Relaxed structures from a DFT study of a C dangling bond (backed by three Si) near the interface of SiO2 on the polar faces of 4H-SiC

They can include metastable forms and reference structures, such as a clean host or a free molecule. Learned potentials proposed many of the starting structures, and made any amorphous part.

A reaction's end (C91H7O63Si120, net moment 1 μB), relaxed in HSE06:
281
Lattice="11.0972 0 0 -0.4268 11.089 0 -0.8096 0.6209 25.9901" pbc="T T T"
C 4.06 4.638 0.51
C 4.935 1.638 0.649
C 3.168 7.627 0.632
C 7.967 1.053 0.733
C 0.97 5.304 0.732
C 6.159 6.863 0.705
C 8.279 9.031 0.711
C 10.851 0.116 0.777
C 1.887 2.385 0.77
C 10.015 3.056 0.801
C 7.033 3.892 0.785
C 9.185 6.071 0.814
C 0.185 8.292 0.813
C 2.315 10.564 0.767
C 5.314 9.818 0.929
Si 3.628 2.901 1.239
Si 2.751 5.854 1.177
Si 5.737 5.13 1.298
Si 4.874 8.073 1.332
Si 7.05 10.335 1.267
Si 1.458 0.665 1.391
Si 6.597 2.177 1.356
Si 0.608 3.583 1.396
Si 8.737 4.323 1.399
Si -0.225 6.587 1.445
Si 7.855 7.324 1.356
Si 1.897 8.822 1.351
Si 9.985 9.502 1.386
Si 4.025 11.055 1.361
Si 9.635 1.369 1.507
C 2.751 5.844 3.128
C 6.595 2.152 3.24
C 3.621 2.9 3.166
C 5.728 5.112 3.198
C 7.876 7.321 3.237
C 4.877 8.069 3.224
C 1.906 8.807 3.237
C 7.039 10.316 3.198
C 4.032 11.041 3.249
C 1.468 0.67 3.268
C 9.603 1.39 3.34
C 0.62 3.611 3.271
C 8.736 4.359 3.269
C -0.221 6.573 3.296
C 10.002 9.523 3.265
Si 5.31 3.388 3.845
Si 2.342 4.128 3.825
Si 4.447 6.339 3.828
Si 6.592 8.574 3.835
Si 6.172 0.43 3.862
Si 3.183 1.183 3.862
Si 0.211 1.898 3.926
Si 8.298 2.635 3.894
Si 10.445 4.846 3.896
Si 7.437 5.596 3.857
Si 1.498 7.074 3.854
Si 9.582 7.806 3.892
Si 3.608 9.309 3.866
Si 0.62 10.027 3.885
Si 8.73 10.753 3.905
C 5.313 3.381 5.744
C 2.345 4.126 5.734
C 7.442 5.597 5.747
C 4.454 6.343 5.729
C 1.495 7.074 5.748
C 6.59 8.567 5.734
C 6.17 0.417 5.754
C 3.184 1.175 5.762
C 0.201 1.898 5.798
C 8.297 2.632 5.772
C 10.443 4.85 5.772
C 9.585 7.808 5.772
C 3.608 9.305 5.76
C 0.623 10.03 5.777
C 8.726 10.755 5.782
Si 1.482 0.669 6.405
Si 9.579 1.396 6.387
Si 6.585 2.138 6.377
Si 3.614 2.894 6.388
Si 0.641 3.63 6.381
Si 8.728 4.362 6.373
Si 5.73 5.112 6.36
Si 2.763 5.845 6.383
Si -0.215 6.579 6.371
Si 7.864 7.329 6.362
Si 4.885 8.068 6.369
Si 1.909 8.799 6.389
Si 10.012 9.532 6.4
Si 7.015 10.278 6.395
Si 4.037 11.027 6.39
C 8.732 4.359 8.249
C 5.727 5.113 8.242
C -0.211 6.583 8.245
C 7.862 7.334 8.236
C 1.48 0.671 8.292
C 9.577 1.392 8.257
C 6.581 2.127 8.258
C 3.615 2.887 8.284
C 0.646 3.63 8.257
C 2.76 5.843 8.279
C 4.887 8.066 8.263
C 1.908 8.798 8.278
C 10.012 9.537 8.282
C 7.014 10.281 8.286
C 4.035 11.022 8.285
Si 10.041 3.107 8.848
Si 6.992 3.859 8.834
Si 9.163 6.117 8.823
Si 7.875 0.919 8.915
Si 4.883 1.653 8.939
Si 1.911 2.403 8.924
Si 4.034 4.609 8.917
Si 1.054 5.348 8.91
Si 6.164 6.833 8.887
Si 3.19 7.567 8.915
Si 0.199 8.302 8.9
Si 8.297 9.048 8.902
Si 5.309 9.785 8.921
Si 2.333 10.524 8.915
Si -0.663 11.268 8.907
C 10.053 3.094 10.707
C 6.983 3.848 10.682
C 9.163 6.122 10.669
C 7.878 0.923 10.823
C 1.908 2.41 10.828
C 4.038 4.609 10.821
C 1.052 5.343 10.817
C 6.166 6.831 10.781
C 3.193 7.568 10.819
C 0.194 8.296 10.788
C 8.295 9.046 10.794
C 5.309 9.785 10.823
C 2.328 10.525 10.802
C -0.668 11.275 10.797
C 4.88 1.651 10.866
Si 8.732 4.355 11.088
Si 1.472 0.676 11.406
Si 6.606 2.165 11.449
Si 5.772 5.093 11.386
Si -0.257 6.561 11.394
Si 7.882 7.299 11.384
Si 1.897 8.8 11.416
Si 10.014 9.543 11.392
Si 7.02 10.281 11.438
Si 9.587 1.426 11.452
Si 3.601 2.902 11.499
Si 0.604 3.621 11.455
Si 2.765 5.843 11.451
Si 4.901 8.06 11.462
Si 4.022 10.998 11.479
C 8.739 4.337 12.811
C 1.475 0.677 13.262
C 5.818 5.08 13.264
C -0.285 6.53 13.293
C 7.901 7.267 13.277
C 1.878 8.795 13.29
C 10.016 9.557 13.26
C 7.019 10.279 13.326
C 9.582 1.451 13.427
C 6.62 2.177 13.379
C 0.563 3.624 13.406
C 2.784 5.858 13.354
C 4.919 8.054 13.402
C 4.019 10.979 13.402
C 3.581 2.921 13.459
Si 10.193 4.791 13.84
Si 7.638 5.435 13.787
Si 9.596 7.812 13.84
Si 8.355 2.881 13.87
Si 4.555 6.296 13.918
Si 1.42 7.07 13.89
Si 0.618 10.045 13.88
Si 8.729 10.773 13.926
Si 6.169 0.429 13.965
Si 3.16 1.147 13.959
Si 0.223 1.871 13.991
Si 5.348 3.414 13.957
Si 2.245 4.196 14.038
Si 6.664 8.524 13.955
Si 3.555 9.213 14.032
C 8.719 4.405 15.128
H 1.261 7.141 15.338
O 4.791 6.158 15.546
O 9.539 7.94 15.469
O 0.67 10.212 15.524
O 6.061 0.447 15.581
O 2.949 1.028 15.588
O 5.51 3.627 15.586
O 6.992 8.557 15.585
O 3.325 8.933 15.649
O 8.735 10.508 15.556
O 0.423 1.653 15.651
O 1.987 4.484 15.654
Si 8.487 8.998 16.12
Si 1.526 0.541 16.215
H 8.702 4.445 16.213
Si 5.179 4.91 16.514
Si 6.209 0.746 17.147
H 10.383 1.754 17.103
Si 2.393 5.132 17.091
O 2.437 6.747 17.086
Si 3.071 8.242 17.109
O 7.438 1.771 17.336
O 3.872 4.566 17.397
O 4.875 1.453 17.749
O 6.261 5.272 17.651
O 8.748 8.936 17.687
O 4.524 8.185 17.798
O 1.222 11.49 17.815
O 6.057 10.401 17.859
O 10.002 1.535 17.962
O 2.073 9.094 18.058
O 1.502 4.586 18.324
Si 8.593 2.15 18.398
O 8.705 3.772 18.517
Si 5.569 9.067 18.64
O 8.938 6.473 18.712
Si 8.383 7.982 18.933
Si 1.475 10.317 18.933
O 6.773 8.07 19.041
Si 4.54 2.211 19.146
Si 5.864 5.032 19.245
O 2.98 2.603 19.278
O 5.469 3.48 19.411
Si 8.681 5.067 19.49
Si 1.876 3.71 19.65
H 4.814 5.931 19.714
O 0.066 10.018 19.652
O 8.156 1.458 19.795
O 4.862 9.556 19.992
O 7.205 5.225 20.131
O 0.519 3.01 20.188
O 2.509 10.652 20.156
O 4.949 1.162 20.294
O 9.046 8.591 20.258
O 9.769 4.845 20.655
Si 4.055 10.762 20.675
Si 10.089 9.687 20.81
O 2.428 4.656 20.873
Si 8.665 1.154 21.292
Si -0.523 3.593 21.295
O 9.245 10.972 21.308
O 9.537 2.451 21.741
O 1.053 6.696 21.764
O -0.238 9.014 22.066
O 7.351 0.907 22.229
Si 1.651 5.244 22.175
O 4.517 10.67 22.227
O 0.41 4.215 22.487
Si 0.201 7.639 22.764
Si 5.612 11.518 23.085
O 9.978 6.799 23.225
O 2.532 5.498 23.509
O 5.217 1.588 23.82
O 1.154 7.933 24.044
O 8.836 4.468 24.125
O 4.116 3.707 24.241
O 9.768 2.042 24.342
O 5.076 6.001 24.32
O 3.934 8.187 24.279
O 6.675 8.26 24.293
O 2.619 1.593 24.38
O 2.39 10.13 24.354
O 8.688 10.401 24.351
O 6.125 10.664 24.35
O -0.005 11.245 24.353
Si 9.594 5.884 24.491
Si 3.679 5.181 24.612
Si 4.078 2.207 24.753
Si 5.318 7.524 24.828
Si 2.446 8.576 24.774
Si 7.299 9.688 24.852
Si 1.498 11.329 24.916
Si 9.629 11.635 24.905
Si 8.802 3.13 25.067
O -0.097 5.675 25.311
O 7.452 2.151 25.351
O 8.552 6.766 25.372
H 0.993 3.013 25.666
H 6.255 4.502 25.681
H -0.645 8.868 25.709

A reaction's end (C91H9O63Si120, net moment 1 μB), relaxed in r2SCAN:
283
Lattice="11.0972 0 0 -0.4268 11.089 0 -0.8096 0.6209 25.9901" pbc="T T T"
C 4.043 4.639 0.497
C 4.932 1.628 0.627
C 3.144 7.621 0.623
C 7.941 1.047 0.749
C 1.875 2.382 0.74
C 0.944 5.298 0.714
C 6.138 6.867 0.692
C 8.265 9.032 0.696
C 2.312 10.555 0.726
C 10.835 0.12 0.756
C 9.992 3.053 0.781
C 7.013 3.893 0.778
C 9.161 6.076 0.804
C 0.168 8.293 0.795
C 5.301 9.813 0.933
Si 3.618 2.896 1.213
Si 2.73 5.848 1.163
Si 5.72 5.134 1.289
Si 7.834 7.328 1.345
Si 4.853 8.073 1.327
Si 1.88 8.82 1.334
Si 7.035 10.327 1.269
Si 1.45 0.66 1.359
Si 6.579 2.178 1.356
Si 0.588 3.576 1.371
Si 8.719 4.324 1.384
Si -0.245 6.588 1.424
Si 9.971 9.505 1.369
Si 4.014 11.053 1.362
Si 9.62 1.369 1.495
C 3.608 2.899 3.15
C 2.733 5.842 3.119
C 1.457 0.669 3.245
C 6.578 2.155 3.239
C 5.713 5.114 3.191
C 7.86 7.323 3.228
C 4.859 8.067 3.22
C 1.892 8.809 3.224
C 7.027 10.315 3.199
C 4.015 11.044 3.246
C 9.589 1.391 3.329
C 0.606 3.608 3.252
C 8.721 4.361 3.257
C -0.236 6.574 3.279
C 9.988 9.525 3.253
Si 5.294 3.39 3.84
Si 2.327 4.125 3.812
Si 4.431 6.338 3.823
Si 1.482 7.074 3.844
Si 6.576 8.573 3.834
Si 6.157 0.431 3.86
Si 3.168 1.185 3.854
Si 0.199 1.896 3.913
Si 8.286 2.636 3.888
Si 10.433 4.846 3.884
Si 7.424 5.598 3.851
Si 9.568 7.807 3.882
Si 3.592 9.309 3.861
Si 0.607 10.029 3.873
Si 8.718 10.754 3.9
C 5.301 3.384 5.742
C 2.333 4.127 5.728
C 7.431 5.598 5.743
C 4.442 6.344 5.728
C 1.483 7.076 5.742
C 6.579 8.567 5.735
C 6.159 0.419 5.753
C 3.172 1.177 5.758
C 0.192 1.899 5.789
C 8.287 2.635 5.769
C 10.433 4.852 5.765
C 9.574 7.81 5.766
C 3.597 9.306 5.757
C 0.612 10.033 5.77
C 8.716 10.758 5.78
Si 1.472 0.671 6.403
Si 9.57 1.399 6.386
Si 6.575 2.141 6.377
Si 3.602 2.896 6.386
Si 0.631 3.631 6.378
Si 8.718 4.364 6.372
Si 5.719 5.113 6.361
Si 2.751 5.846 6.38
Si -0.226 6.581 6.369
Si 7.855 7.33 6.362
Si 4.874 8.069 6.37
Si 1.897 8.801 6.388
Si 10.002 9.534 6.399
Si 7.006 10.28 6.395
Si 4.026 11.029 6.389
C 8.725 4.362 8.25
C 5.72 5.116 8.246
C -0.219 6.586 8.247
C 7.856 7.337 8.239
C 1.472 0.674 8.293
C 9.571 1.396 8.259
C 6.575 2.131 8.261
C 3.606 2.89 8.286
C 0.638 3.632 8.258
C 2.752 5.846 8.28
C 4.879 8.068 8.267
C 1.9 8.801 8.279
C 10.005 9.539 8.284
C 7.008 10.284 8.288
C 4.027 11.025 8.287
Si 6.987 3.863 8.842
Si 9.156 6.119 8.831
Si 7.868 0.922 8.919
Si 4.876 1.657 8.941
Si 1.903 2.406 8.927
Si 10.033 3.111 8.854
Si 4.027 4.613 8.921
Si 1.046 5.351 8.913
Si 6.158 6.836 8.892
Si 3.182 7.57 8.919
Si 0.192 8.305 8.905
Si 8.291 9.05 8.907
Si 5.302 9.788 8.924
Si 2.325 10.527 8.919
Si -0.67 11.271 8.912
C 10.047 3.1 10.717
C 6.981 3.853 10.694
C 9.158 6.124 10.681
C 7.875 0.927 10.831
C 1.904 2.414 10.835
C 4.034 4.614 10.829
C 1.048 5.348 10.825
C 6.162 6.835 10.79
C 3.189 7.572 10.827
C 0.19 8.3 10.797
C 8.293 9.05 10.803
C 5.306 9.789 10.83
C 2.323 10.528 10.808
C -0.671 11.279 10.805
C 4.877 1.655 10.872
Si 8.729 4.359 11.112
Si 1.469 0.679 11.418
Si 5.768 5.097 11.398
Si -0.261 6.566 11.407
Si 7.878 7.304 11.398
Si 1.893 8.804 11.429
Si 10.011 9.547 11.406
Si 7.017 10.284 11.448
Si 9.584 1.431 11.461
Si 6.602 2.168 11.458
Si 3.598 2.905 11.506
Si 0.601 3.627 11.464
Si 2.761 5.849 11.463
Si 4.898 8.065 11.471
Si 4.019 11.002 11.485
C 8.737 4.343 12.837
C 1.477 0.681 13.276
C 5.814 5.084 13.279
C -0.286 6.539 13.31
C 7.899 7.275 13.296
C 1.877 8.801 13.306
C 10.016 9.563 13.277
C 7.021 10.283 13.337
C 9.585 1.458 13.442
C 6.619 2.18 13.393
C 0.565 3.631 13.42
C 2.782 5.864 13.37
C 4.919 8.059 13.415
C 4.019 10.984 13.407
C 3.582 2.924 13.471
Si 7.635 5.443 13.811
Si 8.354 2.884 13.896
Si 10.194 4.798 13.865
Si 4.554 6.303 13.934
Si 1.42 7.077 13.91
Si 9.595 7.82 13.862
Si 0.617 10.049 13.9
Si 8.729 10.783 13.942
Si 6.168 0.43 13.973
Si 3.164 1.15 13.973
Si 0.228 1.878 14.003
Si 5.347 3.416 13.973
Si 6.662 8.532 13.977
Si 3.557 9.22 14.044
Si 2.248 4.199 14.052
C 8.717 4.413 15.162
H 1.261 7.149 15.358
O 9.538 7.954 15.494
O 0.673 10.217 15.549
O 6.058 0.424 15.59
O 2.966 1.026 15.606
O 5.514 3.628 15.605
O 4.796 6.169 15.564
O 6.99 8.572 15.612
O 8.734 10.529 15.575
O 0.444 1.667 15.664
O 2.003 4.485 15.67
O 3.337 8.947 15.664
Si 8.489 9.018 16.146
Si 1.541 0.547 16.239
H 8.697 4.455 16.248
Si 5.195 4.92 16.532
Si 6.237 0.747 17.148
H 10.428 1.783 17.054
Si 2.411 5.138 17.106
O 2.457 6.754 17.107
Si 3.098 8.249 17.125
O 7.465 1.786 17.295
O 3.891 4.574 17.423
O 6.289 5.29 17.657
O 8.765 8.974 17.713
O 4.904 1.458 17.752
O 4.561 8.185 17.8
O 1.238 11.504 17.841
O 10.043 1.553 17.912
O 6.097 10.411 17.879
O 2.115 9.11 18.082
O 1.51 4.58 18.329
Si 8.632 2.16 18.352
O 8.735 3.782 18.496
O 8.969 6.488 18.686
Si 5.597 9.072 18.653
Si 8.41 7.992 18.944
Si 1.504 10.329 18.958
O 6.798 8.07 19.059
Si 4.582 2.218 19.15
O 3.018 2.602 19.279
Si 5.907 5.044 19.256
O 5.515 3.488 19.414
Si 8.726 5.081 19.467
Si 1.904 3.7 19.647
O 8.207 1.442 19.739
H 4.857 5.937 19.735
O 0.099 10.003 19.674
O 4.877 9.558 20.003
O 7.257 5.236 20.131
O 0.553 2.985 20.184
O 2.533 10.679 20.183
O 4.999 1.169 20.299
O 9.076 8.579 20.281
O 9.834 4.867 20.617
Si 4.085 10.774 20.69
Si -0.979 9.681 20.834
O 2.449 4.655 20.869
Si 8.708 1.167 21.243
Si -0.492 3.599 21.274
O 9.285 10.984 21.307
O 9.548 2.477 21.705
O 1.027 6.685 21.729
O -0.229 9.009 22.107
O 7.382 0.949 22.154
Si 1.655 5.248 22.159
O 4.553 10.693 22.246
O 0.425 4.208 22.486
Si 0.161 7.592 22.755
Si 5.675 11.581 23.044
O 9.915 6.761 23.172
O 2.534 5.525 23.487
O 5.296 1.689 23.742
O 8.757 4.474 24.107
O 1.086 7.759 24.082
O 4.06 3.703 24.232
O 2.116 10 24.216
O 2.706 1.498 24.312
O 9.66 2.036 24.299
O 5.057 6.01 24.305
O 3.877 8.196 24.274
O 6.618 8.297 24.268
O 8.752 10.338 24.347
O 6.257 10.756 24.293
O -0.029 11.387 24.303
Si 9.54 5.878 24.465
Si 3.661 5.186 24.602
H 3.949 10.717 24.604
Si 4.117 2.193 24.717
Si 5.278 7.538 24.815
Si 2.356 8.501 24.755
Si 7.321 9.689 24.831
Si 1.468 11.309 24.864
Si 9.597 11.652 24.879
Si 8.735 3.137 25.05
O -0.151 5.636 25.284
O 8.518 6.796 25.343
H 4.256 10.689 25.317
O 7.381 2.176 25.35
H 0.981 3.014 25.633
H 6.23 4.498 25.673
H -0.665 8.87 25.689

A reaction's end (C91H9O63Si120, net moment 1 μB), relaxed in r2SCAN:
283
Lattice="11.0972 0 0 -0.4268 11.089 0 -0.8096 0.6209 25.9901" pbc="T T T"
C 4.045 4.638 0.499
C 4.934 1.627 0.628
C 3.146 7.62 0.624
C 1.877 2.381 0.741
C 0.945 5.297 0.716
C 6.139 6.866 0.693
C 8.267 9.031 0.697
C 2.314 10.554 0.727
C 10.836 0.119 0.757
C 7.943 1.046 0.751
C 9.993 3.052 0.783
C 7.015 3.891 0.779
C 9.163 6.075 0.805
C 0.17 8.292 0.796
C 5.303 9.812 0.937
Si 3.619 2.895 1.214
Si 2.731 5.847 1.164
Si 5.721 5.132 1.29
Si 7.836 7.327 1.347
Si 4.855 8.071 1.329
Si 1.882 8.819 1.335
Si 7.037 10.326 1.271
Si 1.452 0.659 1.36
Si 6.581 2.177 1.358
Si 0.59 3.575 1.372
Si 8.721 4.323 1.386
Si -0.243 6.587 1.426
Si 9.973 9.504 1.371
Si 4.016 11.052 1.363
Si 9.621 1.368 1.496
C 2.735 5.841 3.12
C 1.459 0.668 3.246
C 6.58 2.154 3.24
C 3.61 2.898 3.151
C 5.715 5.113 3.192
C 7.862 7.322 3.23
C 4.861 8.066 3.221
C 1.894 8.808 3.225
C 7.028 10.314 3.2
C 4.016 11.043 3.247
C 9.591 1.39 3.33
C 0.607 3.607 3.253
C 8.723 4.36 3.259
C -0.234 6.573 3.281
C 9.99 9.524 3.254
Si 5.296 3.389 3.841
Si 2.329 4.124 3.813
Si 4.433 6.337 3.824
Si 1.484 7.073 3.845
Si 6.578 8.572 3.835
Si 6.159 0.43 3.861
Si 3.17 1.184 3.856
Si 0.201 1.895 3.914
Si 8.287 2.635 3.889
Si 10.435 4.844 3.885
Si 7.426 5.597 3.852
Si 9.57 7.806 3.883
Si 3.594 9.308 3.863
Si 0.609 10.028 3.874
Si 8.72 10.753 3.901
C 5.303 3.382 5.743
C 2.335 4.126 5.729
C 7.433 5.597 5.744
C 4.444 6.343 5.729
C 1.485 7.075 5.743
C 6.581 8.566 5.736
C 6.161 0.418 5.755
C 3.174 1.176 5.759
C 0.194 1.898 5.791
C 8.289 2.634 5.77
C 10.435 4.851 5.766
C 9.576 7.809 5.767
C 3.599 9.305 5.758
C 0.614 10.032 5.771
C 8.718 10.757 5.781
Si 1.474 0.67 6.404
Si 9.572 1.398 6.388
Si 6.577 2.14 6.378
Si 3.604 2.895 6.387
Si 0.632 3.63 6.38
Si 8.72 4.363 6.373
Si 5.721 5.112 6.362
Si 2.753 5.845 6.381
Si -0.224 6.58 6.37
Si 7.857 7.329 6.364
Si 4.876 8.068 6.371
Si 1.899 8.8 6.389
Si 10.004 9.533 6.4
Si 7.008 10.279 6.397
Si 4.028 11.028 6.39
C 5.722 5.115 8.247
C -0.217 6.585 8.248
C 7.858 7.336 8.241
C 1.474 0.673 8.294
C 9.573 1.395 8.261
C 6.577 2.131 8.262
C 3.608 2.889 8.287
C 0.639 3.631 8.26
C 8.726 4.361 8.251
C 2.754 5.845 8.281
C 4.881 8.067 8.268
C 1.902 8.8 8.281
C 10.007 9.538 8.285
C 7.01 10.283 8.289
C 4.029 11.024 8.288
Si 6.989 3.862 8.843
Si 9.158 6.118 8.833
Si 7.87 0.922 8.92
Si 4.878 1.656 8.943
Si 1.905 2.405 8.929
Si 10.035 3.111 8.856
Si 4.029 4.612 8.922
Si 1.048 5.35 8.915
Si 6.16 6.835 8.893
Si 3.184 7.569 8.92
Si 0.194 8.304 8.907
Si 8.293 9.05 8.908
Si 5.304 9.788 8.925
Si 2.327 10.526 8.92
Si -0.668 11.27 8.914
C 10.05 3.099 10.718
C 6.983 3.852 10.695
C 9.16 6.123 10.683
C 7.877 0.926 10.832
C 1.906 2.413 10.836
C 4.036 4.613 10.83
C 1.05 5.347 10.826
C 6.164 6.834 10.792
C 3.191 7.572 10.828
C 0.192 8.299 10.799
C 8.295 9.049 10.804
C 5.308 9.788 10.831
C 2.325 10.527 10.809
C -0.669 11.278 10.806
C 4.878 1.654 10.873
Si 8.731 4.359 11.113
Si 1.471 0.679 11.419
Si 5.769 5.096 11.399
Si -0.259 6.565 11.408
Si 7.88 7.303 11.399
Si 1.895 8.803 11.43
Si 10.012 9.547 11.408
Si 7.019 10.283 11.449
Si 9.586 1.43 11.462
Si 6.604 2.167 11.46
Si 3.6 2.905 11.508
Si 0.603 3.626 11.466
Si 2.763 5.848 11.464
Si 4.9 8.064 11.472
Si 4.021 11.002 11.486
C 8.739 4.342 12.838
C 1.479 0.68 13.277
C 5.816 5.084 13.28
C -0.284 6.538 13.312
C 7.901 7.275 13.297
C 1.88 8.8 13.307
C 10.018 9.563 13.279
C 7.022 10.283 13.338
C 9.586 1.457 13.443
C 6.62 2.179 13.395
C 0.567 3.63 13.422
C 2.784 5.863 13.37
C 4.921 8.059 13.416
C 4.021 10.983 13.409
C 3.584 2.924 13.472
Si 7.637 5.442 13.812
Si 8.356 2.883 13.897
Si 10.196 4.797 13.866
Si 4.556 6.303 13.935
Si 1.422 7.076 13.912
Si 9.597 7.819 13.863
Si 0.619 10.049 13.902
Si 8.73 10.782 13.943
Si 6.17 0.429 13.974
Si 3.166 1.149 13.974
Si 0.23 1.878 14.005
Si 5.349 3.416 13.974
Si 6.664 8.531 13.978
Si 3.559 9.22 14.045
Si 2.25 4.199 14.054
C 8.719 4.413 15.163
H 1.263 7.148 15.359
O 9.54 7.953 15.495
O 6.059 0.423 15.591
O 2.968 1.026 15.608
O 5.516 3.628 15.607
O 4.798 6.169 15.565
O 6.991 8.571 15.613
O 0.675 10.216 15.55
O 8.736 10.528 15.577
O 0.445 1.666 15.666
O 2.005 4.485 15.672
O 3.339 8.947 15.665
Si 8.49 9.017 16.147
Si 1.542 0.547 16.241
H 8.698 4.455 16.249
Si 5.197 4.919 16.532
Si 6.239 0.745 17.149
H 10.428 1.777 17.056
Si 2.413 5.138 17.108
O 2.459 6.754 17.108
Si 3.1 8.249 17.127
O 7.467 1.784 17.295
O 3.893 4.575 17.424
O 6.292 5.29 17.657
O 8.767 8.972 17.715
O 4.906 1.454 17.754
O 4.562 8.184 17.803
O 1.24 11.503 17.843
O 10.044 1.547 17.915
O 6.101 10.408 17.88
O 2.116 9.11 18.083
O 1.512 4.58 18.33
Si 8.633 2.158 18.353
O 8.739 3.78 18.495
O 8.972 6.486 18.686
Si 5.6 9.07 18.654
Si 8.413 7.989 18.945
Si 1.507 10.328 18.959
O 6.801 8.068 19.061
Si 4.584 2.217 19.151
O 3.021 2.602 19.279
Si 5.91 5.043 19.256
O 5.519 3.485 19.411
Si 8.729 5.078 19.467
Si 1.906 3.7 19.648
O 8.207 1.441 19.74
H 4.86 5.935 19.737
O 0.102 10.003 19.676
O 4.882 9.559 20.005
O 7.26 5.233 20.131
O 0.557 2.982 20.185
O 2.536 10.678 20.184
O 5 1.169 20.302
O 9.08 8.575 20.282
O 9.837 4.864 20.617
Si 4.088 10.774 20.692
Si -0.977 9.679 20.834
O 2.451 4.654 20.87
Si 8.71 1.165 21.244
Si -0.489 3.597 21.274
O 9.285 10.981 21.306
O 9.552 2.473 21.706
O 1.028 6.684 21.73
O -0.227 9.008 22.109
O 7.385 0.948 22.156
Si 1.657 5.247 22.161
O 4.555 10.691 22.248
O 0.427 4.206 22.486
Si 0.163 7.591 22.757
Si 5.676 11.58 23.046
O 9.917 6.76 23.172
O 2.535 5.523 23.489
O 5.297 1.689 23.743
O 8.759 4.473 24.109
O 1.088 7.757 24.083
O 4.062 3.702 24.233
O 2.116 9.998 24.217
O 2.707 1.498 24.313
O 9.662 2.035 24.3
O 5.058 6.009 24.307
O 3.88 8.196 24.276
O 6.62 8.296 24.269
O 8.752 10.338 24.348
O 6.258 10.754 24.295
O -0.027 11.386 24.304
Si 9.542 5.877 24.466
Si 3.663 5.184 24.603
H 3.95 10.722 24.604
Si 4.119 2.192 24.718
Si 5.28 7.537 24.816
Si 2.358 8.5 24.756
Si 7.323 9.688 24.832
Si 1.469 11.308 24.865
Si 9.599 11.652 24.881
Si 8.737 3.137 25.052
O -0.149 5.634 25.285
O 8.521 6.796 25.344
H 4.254 10.693 25.316
O 7.383 2.175 25.352
H 0.983 3.013 25.635
H 6.232 4.497 25.675
H -0.664 8.869 25.691
